Relaxed structures: TaMo15

One point defect at a time was put into TaMo15: Mo vacancy (site 3 of 4); H interstitial. The perfect cell has 32 atoms. Its lattice was held, and the atoms relaxed.

A neutral Mo vacancy (site 3 of 4) in TaMo15 (Pm-3m), 32-atom cell, relaxed in r2SCAN:
{"group": "I4/mmm", "cell": {"a": 8.933, "c": 12.633}, "sites": [["Mo", "2b", 0, 0, 0.5], ["Mo", "4c", 0, 0.5, 0], ["Mo", "4d", 0, 0.5, 0.25], ["Mo", "8f", 0.25, 0.25, 0.25], ["Mo", "8h", 0.2475, 0.2475, 0], ["Mo", "16n", 0, 0.2505, 0.3757], ["Mo", "16n", 0, 0.2513, 0.1234], ["Ta", "4e", 0, 0, 0.2474]]}

A neutral Mo vacancy (site 3 of 4) in TaMo15 (Pm-3m), 32-atom cell, relaxed in PBEsol:
{"group": "I4/mmm", "cell": {"a": 8.872, "c": 12.547}, "sites": [["Mo", "2b", 0, 0, 0.5], ["Mo", "4c", 0, 0.5, 0], ["Mo", "4d", 0, 0.5, 0.25], ["Mo", "8f", 0.25, 0.25, 0.25], ["Mo", "8h", 0.2477, 0.2477, 0], ["Mo", "16n", 0, 0.2504, 0.3757], ["Mo", "16n", 0, 0.2509, 0.1233], ["Ta", "4e", 0, 0, 0.2474]]}

A neutral H interstitial in TaMo15 (Pm-3m), 32-atom cell, relaxed in r2SCAN:
33
Lattice="-6.3165 6.3165 0 0 -6.3165 6.3165 6.3165 6.3165 0" pbc="T T T"
Ta 0 6.314 0.007
H 0 0.864 1.628
Mo -1.651 1.614 1.578
Mo 1.651 1.614 1.578
Mo -4.723 4.72 1.587
Mo -1.589 4.731 1.586
Mo 1.589 4.731 1.586
Mo 4.723 4.72 1.587
Mo -1.582 7.909 1.587
Mo 1.582 7.909 1.587
Mo 0 -0.045 3.221
Mo -3.166 3.163 3.161
Mo 0 3.165 3.164
Mo 3.166 3.163 3.161
Mo -3.155 6.315 3.159
Mo 0 6.309 3.154
Mo 3.155 6.315 3.159
Mo 0 9.465 3.156
Mo -1.591 -1.595 4.735
Mo 1.591 -1.595 4.735
Mo -4.727 1.587 4.724
Mo -1.59 1.586 4.727
Mo 1.59 1.586 4.727
Mo 4.727 1.587 4.724
Mo -1.594 4.72 4.72
Mo 1.594 4.72 4.72
Mo 0 -3.147 6.304
Mo -3.154 -0.005 6.311
Mo 3.154 -0.005 6.311
Mo -3.15 3.163 6.312
Mo 0 3.153 6.315
Mo 3.15 3.163 6.312
Ta 0 6.291 6.271

A neutral H interstitial in TaMo15 (Pm-3m), 32-atom cell, relaxed in PBEsol:
33
Lattice="-6.2733 6.2733 0 0 -6.2733 6.2733 6.2733 6.2733 0" pbc="T T T"
Ta 0 6.27 0.006
H 0 0.864 1.622
Mo -1.644 1.604 1.566
Mo 1.644 1.604 1.566
Mo -4.692 4.69 1.575
Mo -1.578 4.699 1.575
Mo 1.578 4.699 1.575
Mo 4.692 4.69 1.575
Mo -1.571 7.854 1.575
Mo 1.571 7.854 1.575
Mo -3.146 3.143 3.14
Mo 0 3.141 3.142
Mo 3.146 3.143 3.14
Mo -3.133 6.271 3.138
Mo 0 6.265 3.133
Mo 3.133 6.271 3.138
Mo 0 9.4 3.135
Mo 0 -0.047 3.201
Mo -1.581 -1.585 4.704
Mo 1.581 -1.585 4.704
Mo -4.695 1.575 4.692
Mo -1.579 1.575 4.695
Mo 1.579 1.575 4.695
Mo 4.695 1.575 4.692
Mo -1.583 4.687 4.688
Mo 1.583 4.687 4.688
Ta 0 6.247 6.227
Mo 0 -3.128 6.262
Mo -3.132 -0.005 6.267
Mo 3.132 -0.005 6.267
Mo -3.127 3.143 6.267
Mo 0 3.132 6.27
Mo 3.127 3.143 6.267
